Relaxed structures from a DFT study of B on Si's site next to interstitial Si in Si (Fd-3m)

They can include metastable forms and reference structures, such as a clean host or a free molecule. Learned potentials proposed many of the starting structures, and made any amorphous part.

A periodic cell (BSi256, charge -1), relaxed in DD-r2SCAN (8.5% exact exchange):
257
Lattice="-10.8755 10.8755 10.8755 10.8755 -10.8755 10.8755 10.8755 10.8755 -10.8755" pbc="T T T"
Si 10.899 8.183 -8.16
Si 8.179 10.884 -8.163
Si 9.53 6.816 -6.801
Si 6.812 9.52 -6.806
Si 5.429 5.433 -5.424
Si 10.876 5.447 -5.439
Si 8.161 8.16 -5.436
Si 5.449 10.874 -5.443
Si 4.075 4.07 -4.057
Si 9.513 4.085 -4.078
Si 14.956 4.085 -4.079
Si 6.798 6.798 -4.078
Si 12.241 6.827 -4.101
Si 4.085 9.517 -4.079
Si 9.516 9.523 -4.076
Si 6.822 12.24 -4.098
Si 4.084 14.947 -4.084
Si 5.367 2.692 -2.657
Si 10.871 2.723 -2.718
Si 16.318 2.72 -2.721
Si 2.716 5.401 -2.67
Si 8.149 5.433 -2.714
Si 13.595 5.454 -2.732
Si 5.439 8.157 -2.717
Si 10.876 8.16 -2.722
Si 2.723 10.874 -2.719
Si 8.158 10.88 -2.718
Si 5.452 13.592 -2.731
Si 9.509 1.361 -1.36
Si 14.958 1.363 -1.36
Si 6.781 4.071 -1.362
Si 12.237 4.087 -1.368
Si 4.082 6.798 -1.353
Si 9.516 6.798 -1.363
Si 1.361 9.515 -1.358
Si 6.798 9.522 -1.359
Si 4.085 12.239 -1.366
Si 1.363 14.953 -1.359
Si 4.065 17.674 -1.359
Si 1.375 4.04 -1.264
Si 3.93 1.349 -1.241
Si 5.397 0.013 0.013
Si 16.317 -0.001 -0.001
Si 8.146 2.718 -0.002
Si 13.596 2.722 -0.005
Si -0.007 5.441 0.011
Si 10.875 5.438 -0.003
Si 5.481 5.479 0.002
Si 2.717 8.156 0.003
Si 8.175 8.177 -0.002
Si 0.007 10.875 0.009
Si 5.436 10.879 0.001
Si 2.724 13.596 0.001
Si 2.679 19.041 -0.027
Si 2.711 2.788 0.263
Si 1.831 0.405 0.406
Si 3.93 -1.241 1.35
Si 12.237 1.346 1.346
Si 1.353 17.673 1.348
Si 9.509 -1.36 1.361
Si 14.958 -1.36 1.363
Si 6.788 1.361 1.361
Si 17.683 1.356 1.356
Si -1.293 4.026 1.378
Si 9.514 4.074 1.351
Si 14.962 4.074 1.355
Si 4.16 4.168 1.413
Si 1.364 6.796 1.369
Si 6.825 6.827 1.36
Si 12.238 6.795 1.356
Si -1.358 9.517 1.367
Si 4.073 9.52 1.357
Si 9.528 9.53 1.36
Si 1.359 12.24 1.363
Si 6.795 12.241 1.358
Si -1.364 14.953 1.365
Si 4.078 14.961 1.362
B 1.719 1.768 1.768
Si 5.367 -2.658 2.693
Si 10.871 -2.718 2.723
Si 16.318 -2.722 2.721
Si 8.146 -0.002 2.719
Si 13.596 -0.005 2.722
Si 0.175 2.667 2.668
Si 5.476 2.746 2.746
Si 10.872 2.695 2.695
Si 16.323 2.716 2.717
Si -2.68 5.405 2.715
Si 8.169 5.445 2.713
Si 13.599 5.431 2.711
Si 0.001 8.156 2.725
Si 5.435 8.164 2.714
Si 10.883 8.161 2.715
Si -2.72 10.876 2.726
Si 2.711 10.878 2.718
Si 8.156 10.882 2.716
Si -0.005 13.596 2.727
Si 5.438 13.601 2.722
Si -2.715 16.319 2.726
Si 2.716 16.324 2.717
Si 2.711 0.263 2.788
Si 2.727 5.46 2.754
Si 1.375 -1.264 4.04
Si -1.293 1.378 4.026
Si 12.239 4.04 4.04
Si 4.075 -4.057 4.07
Si 9.513 -4.078 4.085
Si 14.956 -4.079 4.085
Si 6.781 -1.362 4.072
Si 12.237 -1.369 4.087
Si 9.514 1.351 4.074
Si 14.962 1.355 4.075
Si -4.065 4.076 4.076
Si 1.353 4.101 4.101
Si 6.827 4.096 4.096
Si -1.357 6.794 4.085
Si 4.082 6.82 4.096
Si 9.525 6.795 4.067
Si -4.081 9.517 4.085
Si 1.354 9.521 4.085
Si 6.789 9.521 4.065
Si -1.371 12.241 4.091
Si 4.067 12.241 4.069
Si -4.079 14.959 4.089
Si 1.359 14.962 4.078
Si 4.161 1.413 4.168
Si 5.429 -5.424 5.433
Si 10.876 -5.439 5.447
Si 2.716 -2.671 5.401
Si 8.149 -2.715 5.433
Si -0.007 0.011 5.441
Si 10.875 -0.004 5.438
Si -2.68 2.714 5.405
Si 8.169 2.713 5.446
Si 13.599 2.711 5.431
Si -5.431 5.434 5.435
Si 5.439 5.444 5.444
Si 10.874 5.382 5.382
Si 8.143 8.15 5.414
Si 13.596 8.146 5.428
Si -2.721 8.155 5.44
Si -5.443 10.875 5.447
Si -0.008 10.879 5.445
Si 5.42 10.878 5.42
Si 10.868 10.873 5.432
Si 2.716 13.6 5.438
Si 13.595 -2.732 5.455
Si 5.481 0.002 5.48
Si 2.727 2.754 5.461
Si 0.008 5.458 5.458
Si 2.716 8.171 5.452
Si -2.739 13.593 5.459
Si 12.242 6.712 6.712
Si 9.53 -6.802 6.816
Si 6.798 -4.078 6.798
Si 12.241 -4.101 6.827
Si 4.083 -1.353 6.798
Si 9.516 -1.363 6.798
Si 1.364 1.369 6.797
Si 6.825 1.36 6.827
Si 12.238 1.356 6.795
Si -1.357 4.085 6.795
Si 4.082 4.095 6.82
Si 9.525 4.067 6.795
Si -4.084 6.802 6.802
Si 1.357 6.814 6.815
Si 6.797 6.798 6.798
Si -1.372 9.521 6.805
Si 4.076 9.526 6.803
Si 9.5 9.497 6.765
Si -4.115 12.245 6.831
Si 1.357 12.24 6.799
Si 6.774 12.233 6.768
Si 10.833 8.016 8.016
Si 13.596 5.428 8.146
Si 8.125 10.864 8.111
Si 10.898 -8.161 8.183
Si 8.161 -5.437 8.16
Si 5.439 -2.717 8.157
Si 10.876 -2.722 8.16
Si 2.717 0.002 8.156
Si 8.175 -0.002 8.178
Si 0.001 2.725 8.156
Si 5.436 2.713 8.164
Si 10.883 2.715 8.161
Si -2.721 5.439 8.155
Si 8.143 5.414 8.15
Si 2.716 5.451 8.172
Si -5.448 8.161 8.161
Si -0.008 8.167 8.167
Si 5.434 8.157 8.157
Si -2.738 10.879 8.165
Si 2.717 10.883 8.162
Si 12.156 9.345 9.345
Si 6.812 -6.806 9.52
Si 4.085 -4.08 9.517
Si 9.516 -4.076 9.523
Si 1.361 -1.359 9.516
Si 6.798 -1.359 9.522
Si -1.358 1.366 9.517
Si 4.073 1.357 9.521
Si 9.528 1.359 9.53
Si -4.081 4.085 9.517
Si 1.354 4.085 9.522
Si 6.789 4.065 9.521
Si -1.372 6.805 9.522
Si 4.076 6.802 9.526
Si 9.5 6.765 9.497
Si -4.105 9.532 9.532
Si 1.357 9.519 9.52
Si 6.795 9.512 9.512
Si 9.462 12.232 9.451
Si 10.627 10.582 10.582
Si 8.179 -8.163 10.884
Si 5.449 -5.443 10.874
Si 2.723 -2.72 10.875
Si 8.158 -2.718 10.881
Si 0.006 0.008 10.875
Si 5.436 0 10.879
Si -2.72 2.726 10.876
Si 2.711 2.718 10.878
Si 8.156 2.716 10.883
Si -5.443 5.447 10.875
Si -0.008 5.445 10.88
Si 5.42 5.419 10.878
Si 10.868 5.431 10.873
Si 8.125 8.111 10.865
Si -2.738 8.165 10.879
Si 2.717 8.161 10.883
Si -0.007 10.872 10.872
Si 6.822 -4.099 12.24
Si 4.085 -1.366 12.239
Si 1.359 1.363 12.24
Si 6.795 1.358 12.241
Si -1.371 4.091 12.241
Si 4.067 4.069 12.241
Si -4.115 6.831 12.245
Si 1.357 6.799 12.24
Si 6.774 6.768 12.233
Si 9.463 9.451 12.232
Si 5.452 -2.731 13.592
Si 2.724 0.001 13.597
Si -0.005 2.727 13.597
Si 5.438 2.721 13.601
Si 2.716 5.438 13.601
Si -2.739 5.459 13.593
Si 4.084 -4.085 14.947
Si 1.363 -1.359 14.953
Si -1.364 1.364 14.954
Si 4.078 1.362 14.962
Si -4.079 4.088 14.959
Si 1.359 4.078 14.962
Si -2.715 2.726 16.319
Si 2.716 2.716 16.325
Si 4.065 -1.359 17.675
Si 1.353 1.348 17.673
Si 2.679 -0.027 19.041

A periodic cell (BSi256, charge +1), relaxed in r2SCAN:
257
Lattice="-10.8885 10.8885 10.8885 10.8885 -10.8885 10.8885 10.8885 10.8885 -10.8885" pbc="T T T"
Si 9.524 9.528 -9.525
Si 8.164 10.889 -8.166
Si 6.803 9.529 -6.804
Si 12.244 9.524 -6.805
Si 6.806 14.968 -6.805
Si 10.888 5.446 -5.444
Si 5.44 5.452 -5.43
Si 8.162 8.167 -5.445
Si 13.609 8.166 -5.446
Si 5.444 10.889 -5.441
Si 10.886 10.888 -5.445
Si 8.166 13.608 -5.443
Si 5.446 16.326 -5.441
Si 9.532 4.09 -4.076
Si 14.971 4.085 -4.081
Si 6.806 6.812 -4.076
Si 12.249 6.808 -4.082
Si 4.082 9.528 -4.083
Si 9.523 9.529 -4.085
Si 6.808 12.249 -4.078
Si 4.081 14.969 -4.08
Si 5.44 2.736 -2.714
Si 10.888 2.722 -2.72
Si 16.332 2.723 -2.722
Si 8.165 5.448 -2.718
Si 13.608 5.447 -2.719
Si 5.442 8.169 -2.719
Si 10.881 8.167 -2.726
Si 2.721 10.889 -2.722
Si 8.171 10.888 -2.714
Si 5.444 13.609 -2.72
Si 2.722 16.332 -2.72
Si 4.083 1.361 -1.362
Si 14.972 1.361 -1.36
Si 6.806 4.09 -1.354
Si 12.249 4.084 -1.358
Si 4.082 6.787 -1.379
Si 9.526 6.808 -1.358
Si 6.805 9.529 -1.358
Si 12.238 9.534 -1.37
Si 4.082 12.248 -1.36
Si 1.36 14.972 -1.358
Si 6.803 14.97 -1.357
Si 1.353 20.415 -1.354
Si -0.004 0.002 0.003
Si 5.441 0.003 0.003
Si 16.332 0.001 0.002
Si 2.722 2.722 0
Si 8.162 2.721 0.001
Si 13.609 2.72 0
Si 0.003 5.441 -0.005
Si 5.442 5.447 0.003
Si 10.881 5.44 0.001
Si 16.33 5.44 -0.002
Si 2.722 8.155 -0.011
Si 8.166 8.168 0.002
Si 13.571 8.155 -0.012
Si 0.003 10.891 -0.002
Si 5.443 10.889 0.002
Si 2.724 13.612 0
Si 8.165 13.61 0.004
Si 0.004 16.34 0
Si 4.082 -1.359 1.363
Si 9.524 -1.359 1.361
Si 14.97 -1.359 1.363
Si 1.36 1.362 1.362
Si 6.803 1.362 1.363
Si 12.244 1.361 1.358
Si 17.7 1.362 1.354
Si -1.358 4.083 1.358
Si 4.082 4.083 1.362
Si 9.523 4.081 1.363
Si 14.971 4.079 1.36
Si 1.361 6.802 1.358
Si 6.805 6.809 1.363
Si 12.238 6.796 1.367
Si -1.352 9.521 1.355
Si 4.082 9.52 1.354
Si 9.524 9.531 1.365
Si 1.364 12.249 1.36
Si 6.803 12.25 1.363
Si -1.353 14.983 1.367
Si 4.083 14.977 1.358
Si 1.363 17.697 1.363
Si 5.443 -2.721 2.723
Si 10.885 -2.72 2.724
Si 16.33 -2.72 2.725
Si 2.719 -0.001 2.723
Si 8.164 0 2.723
Si 13.607 0.001 2.722
Si -0.001 2.723 2.723
Si 5.444 2.725 2.723
Si 10.886 2.721 2.722
Si 16.336 2.72 2.719
Si -2.721 5.44 2.725
Si 2.721 5.444 2.723
Si 13.607 5.437 2.72
Si 8.171 5.452 2.722
Si 0.003 8.164 2.724
Si 5.443 8.168 2.723
Si 10.899 8.183 2.72
Si -2.697 10.891 2.724
Si 2.724 10.885 2.719
Si 8.163 10.891 2.725
Si 0.006 13.614 2.72
Si 5.443 13.614 2.722
Si 2.723 16.335 2.722
Si -0.008 19.05 2.722
Si 4.084 -4.083 4.084
Si 14.971 -4.084 4.083
Si 6.812 -1.368 4.084
Si 12.249 -1.361 4.084
Si -1.362 1.361 4.082
Si 4.084 1.36 4.083
Si 9.526 1.36 4.084
Si 14.972 1.361 4.082
Si 1.358 4.085 4.083
Si 6.808 4.088 4.083
Si 12.246 4.08 4.085
Si -1.366 6.81 4.081
Si 4.082 6.806 4.082
Si 9.535 6.817 4.086
Si 14.966 6.79 4.089
Si -4.095 9.538 4.116
Si 1.364 9.527 4.083
Si 6.803 9.529 4.084
Si 4.083 12.248 4.082
Si -1.347 12.255 4.089
Si -4.093 14.969 4.113
Si 1.363 14.974 4.085
Si -1.373 17.685 4.086
Si 5.443 -5.444 5.445
Si 8.177 -2.733 5.444
Si 13.61 -2.723 5.444
Si 5.447 -0.004 5.442
Si 10.888 0 5.445
Si 2.721 2.722 5.444
Si 8.166 2.723 5.442
Si 13.61 2.721 5.445
Si -0.004 5.447 5.447
Si 5.444 5.446 5.443
Si 10.886 5.444 5.444
Si 2.724 8.166 5.446
Si 8.165 8.17 5.444
Si 13.606 8.154 5.449
Si 0.006 10.886 5.448
Si 5.443 10.888 5.447
Si -2.71 13.615 5.449
Si 2.722 13.611 5.445
Si -2.711 8.154 5.484
Si 10.88 10.893 5.459
Si 6.808 -4.087 6.805
Si 12.253 -4.091 6.801
Si 4.083 -1.362 6.802
Si 9.53 -1.365 6.805
Si 1.358 1.363 6.803
Si 6.806 1.361 6.802
Si 12.247 1.361 6.808
Si -1.365 4.084 6.806
Si 4.081 4.086 6.803
Si 9.524 4.083 6.806
Si -4.09 6.796 6.817
Si 1.36 6.808 6.806
Si 6.803 6.809 6.803
Si 12.242 6.8 6.813
Si -1.353 9.534 6.817
Si 4.083 9.524 6.81
Si 9.52 9.527 6.813
Si -4.093 12.28 6.803
Si 1.363 12.251 6.808
Si 6.804 12.25 6.806
Si 13.613 -5.473 8.137
Si 8.171 -5.448 8.163
Si 5.442 -2.724 8.163
Si 10.891 -2.727 8.163
Si 2.718 -0.002 8.16
Si 8.168 0.002 8.163
Si -0.002 2.722 8.166
Si 5.446 2.725 8.16
Si 10.885 2.725 8.17
Si -2.723 5.44 8.173
Si 2.722 5.446 8.166
Si 8.166 5.451 8.162
Si -5.442 8.183 8.156
Si 0.004 8.167 8.173
Si 5.444 8.161 8.174
Si 10.884 8.167 8.17
Si -2.739 10.886 8.155
Si 2.723 10.888 8.169
Si 8.163 10.89 8.17
Si 6.808 -6.806 9.524
Si 12.253 -6.81 9.52
Si 4.085 -4.079 9.532
Si 9.531 -4.087 9.524
Si 6.811 -1.368 9.518
Si 12.25 -1.365 9.524
Si -1.353 1.364 9.539
Si 4.077 1.366 9.513
Si 9.523 1.358 9.532
Si 1.353 4.09 9.522
Si 6.799 4.094 9.519
Si -6.808 6.816 9.519
Si -1.364 6.808 9.528
Si 4.08 6.797 9.539
Si 9.524 6.806 9.53
Si -4.087 9.531 9.53
Si 1.363 9.529 9.531
Si 6.803 9.528 9.531
Si -1.373 12.252 9.519
Si 8.177 -8.167 10.877
Si 8.169 -2.726 10.885
Si 0.011 -0.003 10.905
Si 5.442 0.002 10.863
Si 2.717 2.726 10.876
Si 8.178 2.762 10.877
Si -0.004 5.448 10.89
Si 5.447 5.433 10.905
Si -5.445 5.452 10.884
Si -8.166 8.17 10.89
Si -2.724 8.168 10.889
Si 2.722 8.167 10.893
Si 8.164 8.166 10.89
Si -0.008 10.888 10.884
Si 6.811 -4.093 12.243
Si -1.368 4.09 12.249
Si -4.086 6.809 12.25
Si 1.353 6.812 12.249
Si 4.05 -1.35 12.261
Si 1.363 1.391 12.259
Si 6.794 1.394 12.261
Si 4.053 4.08 12.259
Si 6.801 6.808 12.253
Si 5.442 -2.748 13.613
Si -0.008 2.736 13.615
Si -2.725 5.447 13.613
Si 8.149 5.433 13.608
Si 2.707 5.452 13.615
Si 2.712 0.117 13.728
Si 5.326 2.731 13.728
Si 5.222 0.222 13.832
Si 1.363 -1.352 15.002
Si -1.361 1.361 14.972
B 4.055 1.388 14.999
Si 1.403 4.04 14.972
Si -4.084 4.083 14.972
Si -1.344 6.787 14.973
Si 2.843 2.6 16.211
Si 5.326 0.117 16.342
Si -2.722 2.722 16.333
Si 0.029 5.415 16.33
Si 4.053 -1.352 17.691
Si 1.403 1.361 17.651
Si 4.082 4.04 17.651
Si -1.354 4.079 17.69
Si 0.029 2.719 19.026
Si 2.707 0.004 19.063
Si -1.344 1.362 20.398

A periodic cell (BSi256, charge -1), relaxed in r2SCAN:
257
Lattice="-10.8885 10.8885 10.8885 10.8885 -10.8885 10.8885 10.8885 10.8885 -10.8885" pbc="T T T"
Si 10.911 8.192 -8.17
Si 8.189 10.897 -8.172
Si 9.541 6.824 -6.809
Si 6.82 9.531 -6.814
Si 5.436 5.44 -5.431
Si 10.889 5.453 -5.445
Si 8.17 8.17 -5.443
Si 5.455 10.887 -5.449
Si 4.079 4.075 -4.062
Si 9.524 4.09 -4.083
Si 14.974 4.089 -4.084
Si 6.806 6.806 -4.083
Si 12.256 6.834 -4.106
Si 4.09 9.528 -4.084
Si 9.527 9.534 -4.08
Si 6.83 12.255 -4.103
Si 4.089 14.965 -4.089
Si 5.373 2.696 -2.661
Si 10.885 2.726 -2.721
Si 16.337 2.723 -2.725
Si 2.719 5.407 -2.674
Si 8.158 5.439 -2.717
Si 13.611 5.461 -2.735
Si 5.445 8.167 -2.72
Si 10.889 8.169 -2.725
Si 2.726 10.887 -2.723
Si 8.167 10.893 -2.721
Si 5.458 13.608 -2.734
Si 9.52 1.363 -1.361
Si 14.976 1.364 -1.361
Si 6.789 4.076 -1.363
Si 12.252 4.092 -1.37
Si 4.087 6.806 -1.354
Si 9.527 6.806 -1.364
Si 1.363 9.527 -1.36
Si 6.806 9.533 -1.36
Si 4.09 12.253 -1.367
Si 1.365 14.97 -1.36
Si 4.07 17.695 -1.361
Si 1.375 4.046 -1.267
Si 3.934 1.35 -1.242
Si 5.404 0.013 0.013
Si 16.336 -0.001 0
Si 8.156 2.722 -0.002
Si 13.612 2.725 -0.005
Si -0.008 5.448 0.012
Si 10.888 5.445 -0.003
Si 5.487 5.485 0.002
Si 2.72 8.165 0.003
Si 8.185 8.187 -0.001
Si 0.007 10.888 0.009
Si 5.443 10.892 0.001
Si 2.728 13.613 0.001
Si 2.682 19.061 -0.027
Si 2.71 2.791 0.262
Si 1.846 0.404 0.404
Si 12.252 1.347 1.348
Si 9.52 -1.361 1.363
Si 14.976 -1.361 1.364
Si 3.934 -1.242 1.35
Si 6.797 1.362 1.363
Si 17.704 1.358 1.358
Si -1.295 4.031 1.38
Si 9.526 4.078 1.353
Si 14.979 4.079 1.357
Si 4.164 4.171 1.415
Si 1.366 6.804 1.371
Si 6.833 6.834 1.362
Si 12.252 6.803 1.358
Si -1.359 9.528 1.368
Si 4.078 9.532 1.359
Si 9.539 9.541 1.361
Si 1.36 12.254 1.365
Si 6.803 12.256 1.36
Si -1.365 14.971 1.366
Si 4.083 14.979 1.363
Si 1.355 17.693 1.35
B 1.719 1.77 1.771
Si 5.373 -2.661 2.696
Si 10.885 -2.722 2.727
Si 16.337 -2.725 2.724
Si 8.156 -0.003 2.722
Si 13.612 -0.005 2.725
Si 0.174 2.671 2.671
Si 5.483 2.748 2.749
Si 10.885 2.698 2.698
Si 16.343 2.72 2.72
Si -2.684 5.412 2.718
Si 13.615 5.437 2.715
Si 8.179 5.452 2.716
Si 0.001 8.166 2.728
Si 5.442 8.173 2.717
Si 10.896 8.17 2.718
Si -2.723 10.888 2.729
Si 2.715 10.891 2.722
Si 8.166 10.895 2.719
Si -0.005 13.613 2.73
Si 5.445 13.617 2.725
Si -2.719 16.338 2.729
Si 2.72 16.344 2.72
Si 2.71 0.262 2.792
Si 2.73 5.466 2.757
Si 1.375 -1.267 4.046
Si -1.295 1.38 4.031
Si 12.253 4.045 4.045
Si 4.079 -4.062 4.075
Si 9.524 -4.083 4.09
Si 14.974 -4.084 4.09
Si 6.789 -1.364 4.076
Si 12.252 -1.37 4.092
Si 9.526 1.352 4.079
Si 14.979 1.357 4.08
Si -4.07 4.081 4.081
Si 1.355 4.105 4.106
Si 6.835 4.101 4.101
Si -1.358 6.803 4.09
Si 4.086 6.827 4.1
Si 9.536 6.803 4.072
Si -4.086 9.528 4.09
Si 1.355 9.533 4.09
Si 6.797 9.532 4.07
Si -1.373 12.255 4.096
Si 4.072 12.255 4.075
Si -4.084 14.977 4.093
Si 1.36 14.98 4.083
Si 4.164 1.414 4.171
Si 5.436 -5.431 5.44
Si 2.719 -2.674 5.408
Si 8.158 -2.718 5.44
Si -0.008 0.011 5.448
Si 10.888 -0.004 5.445
Si -2.684 2.718 5.412
Si 13.615 2.714 5.438
Si -5.438 5.441 5.441
Si 10.887 5.389 5.389
Si -2.724 8.165 5.446
Si 8.153 8.159 5.421
Si 13.612 8.156 5.435
Si 5.427 10.89 5.427
Si 10.881 10.886 5.438
Si 2.72 13.616 5.445
Si 10.889 -5.445 5.454
Si 13.611 -2.735 5.461
Si 5.487 0.002 5.485
Si 8.179 2.716 5.452
Si 2.73 2.756 5.467
Si 0.008 5.464 5.464
Si 5.445 5.45 5.451
Si 2.719 8.181 5.458
Si -5.449 10.888 5.453
Si -0.008 10.892 5.452
Si -2.742 13.609 5.466
Si 12.256 6.721 6.721
Si 9.541 -6.809 6.824
Si 6.806 -4.083 6.806
Si 12.256 -4.106 6.835
Si 4.087 -1.354 6.806
Si 9.527 -1.365 6.806
Si 1.366 1.371 6.805
Si 6.833 1.362 6.834
Si 12.252 1.357 6.804
Si -1.358 4.09 6.803
Si 4.086 4.1 6.827
Si 9.536 4.072 6.803
Si -4.089 6.81 6.81
Si 1.358 6.822 6.823
Si 6.805 6.806 6.806
Si -1.373 9.533 6.813
Si 4.081 9.537 6.81
Si 9.511 9.508 6.773
Si 6.783 12.247 6.777
Si -4.12 12.259 6.84
Si 1.359 12.254 6.807
Si 10.846 8.027 8.027
Si 8.136 10.877 8.122
Si 10.911 -8.17 8.192
Si 8.17 -5.443 8.17
Si 5.445 -2.72 8.167
Si 10.889 -2.725 8.17
Si 2.72 0.002 8.166
Si 8.185 -0.002 8.187
Si 0.001 2.728 8.166
Si 5.442 2.717 8.174
Si 10.896 2.718 8.171
Si -2.724 5.446 8.165
Si 8.153 5.42 8.16
Si 13.612 5.434 8.156
Si 2.719 5.457 8.181
Si -5.454 8.171 8.171
Si -0.007 8.176 8.177
Si 5.44 8.167 8.167
Si -2.741 10.892 8.175
Si 2.721 10.895 8.171
Si 12.173 9.357 9.357
Si 6.819 -6.814 9.532
Si 4.09 -4.084 9.529
Si 9.527 -4.081 9.535
Si 1.363 -1.36 9.527
Si 6.806 -1.36 9.533
Si -1.359 1.368 9.528
Si 4.078 1.359 9.532
Si 9.539 1.361 9.542
Si -4.086 4.09 9.528
Si 1.355 4.09 9.533
Si 6.797 4.07 9.532
Si -1.373 6.813 9.533
Si 4.081 6.81 9.537
Si 9.511 6.773 9.509
Si -4.109 9.543 9.543
Si 1.359 9.531 9.531
Si 6.803 9.523 9.523
Si 9.475 12.247 9.464
Si 10.645 10.599 10.598
Si 8.189 -8.172 10.897
Si 5.455 -5.449 10.887
Si 2.726 -2.723 10.888
Si 8.167 -2.721 10.894
Si 0.007 0.008 10.888
Si 5.443 0 10.892
Si -2.723 2.729 10.889
Si 2.715 2.722 10.891
Si 8.166 2.719 10.895
Si 5.428 5.427 10.891
Si 10.881 5.438 10.886
Si -5.449 5.453 10.889
Si -0.008 5.452 10.893
Si 8.136 8.122 10.877
Si -2.741 8.174 10.892
Si 2.721 8.171 10.896
Si -0.006 10.885 10.885
Si 6.784 6.777 12.248
Si 9.475 9.465 12.247
Si 6.83 -4.103 12.255
Si 4.089 -1.368 12.253
Si 1.36 1.364 12.254
Si 6.803 1.36 12.256
Si -1.373 4.096 12.255
Si 4.072 4.075 12.255
Si -4.12 6.839 12.259
Si 1.359 6.807 12.255
Si 5.458 -2.735 13.609
Si 2.728 0.001 13.613
Si -0.005 2.73 13.613
Si 5.445 2.725 13.617
Si 2.72 5.444 13.617
Si -2.742 5.466 13.609
Si 4.089 -4.09 14.965
Si 1.365 -1.36 14.971
Si -1.365 1.366 14.971
Si 4.083 1.363 14.979
Si -4.084 4.093 14.977
Si 1.36 4.082 14.98
Si -2.719 2.729 16.339
Si 2.72 2.72 16.344
Si 4.07 -1.361 17.695
Si 1.355 1.35 17.694
Si 2.682 -0.028 19.061
